Relaxed structures: I4/mmm In(101) on P63/mmc Sr(0001)

7 cells of In(101) on 4 of Sr(0001), with [12-1] along [11-20]; the film is strained by −2.3% and −2.9% in the plane and +4.2% along its normal. The learned potential PET-MAD placed the film on the substrate, for up to three pairs of terminations. DFT then relaxed up to 6 Å on each side of the interface, with the rest of the substrate held and the rest of the film rigid, and the same atoms of each slab alone.

The interface (In35Sr16), relaxed in r2SCAN+rVV10:
51
Lattice="8.5509 0 0 -4.2755 7.4053 0 0 0 38.4" pbc="T T F"
Sr 0.009 2.471 6.979
Sr 4.285 2.471 6.979
Sr -2.129 6.174 6.979
Sr 2.147 6.174 6.979
Sr 2.146 1.243 10.427
Sr 6.421 1.243 10.427
Sr 0.008 4.946 10.427
Sr 4.284 4.946 10.427
Sr -2.132 6.159 13.857
Sr -0.015 2.451 13.956
Sr 4.293 2.453 13.957
Sr 2.135 6.187 13.955
Sr 2.11 1.21 17.43
Sr 0 4.928 17.45
Sr 4.257 4.948 17.422
Sr 6.391 1.25 17.923
In 0.53 2.765 20.09
In 3.767 2.762 20.055
In -2.153 4.306 20.079
In 2.16 5.522 20.105
In -3.792 7.127 20.146
In -0.518 7.106 20.092
In 6.337 1.25 21.221
In -2.287 6.113 22.695
In 1.355 1.887 22.918
In 3.895 3.764 22.921
In 0.862 5.068 22.868
In 4.241 0.649 23.241
In -1.517 3.231 23.178
In 3.364 6.887 23.152
In 2.184 0.314 25.808
In 7.681 1.372 25.808
In 4.627 2.43 25.808
In 1.573 3.488 25.808
In -1.481 4.546 25.808
In 4.016 5.604 25.808
In 0.963 6.662 25.808
In 5.836 1.029 28.579
In 2.782 2.087 28.579
In -0.272 3.145 28.579
In 5.225 4.203 28.579
In 2.171 5.261 28.579
In -0.883 6.319 28.579
In -3.937 7.377 28.579
In 3.994 0.694 31.356
In 0.941 1.752 31.356
In 6.438 2.81 31.356
In 3.384 3.868 31.356
In 0.33 4.926 31.356
In -2.724 5.984 31.356
In 2.773 7.041 31.356

The strained slab of I4/mmm In(101) alone (In35), relaxed in r2SCAN+rVV10:
35
Lattice="8.5509 0 0 -4.2755 7.4053 0 0 0 25.6" pbc="T T F"
In 6.438 1.042 7.459
In 3.382 2.099 7.456
In 0.329 3.16 7.46
In 5.824 4.215 7.457
In 2.772 5.275 7.457
In -0.283 6.332 7.461
In -3.336 7.389 7.464
In 4.542 0.784 10.153
In 1.489 1.841 10.153
In -1.565 2.899 10.152
In 3.931 3.957 10.151
In 0.878 5.015 10.153
In -2.176 6.071 10.154
In 3.32 7.131 10.154
In 2.607 0.462 12.797
In -0.447 1.52 12.797
In 5.05 2.578 12.797
In 1.997 3.636 12.797
In -1.057 4.694 12.797
In 4.44 5.751 12.797
In 1.386 6.809 12.797
In 0.762 0.119 15.568
In 6.259 1.177 15.568
In 3.205 2.235 15.568
In 0.151 3.293 15.568
In 5.648 4.351 15.568
In 2.595 5.409 15.568
In -0.459 6.466 15.568
In 4.418 0.842 18.344
In 1.364 1.899 18.344
In -1.69 2.957 18.344
In 3.807 4.015 18.344
In 0.753 5.073 18.344
In -2.301 6.131 18.344
In 3.196 7.189 18.344
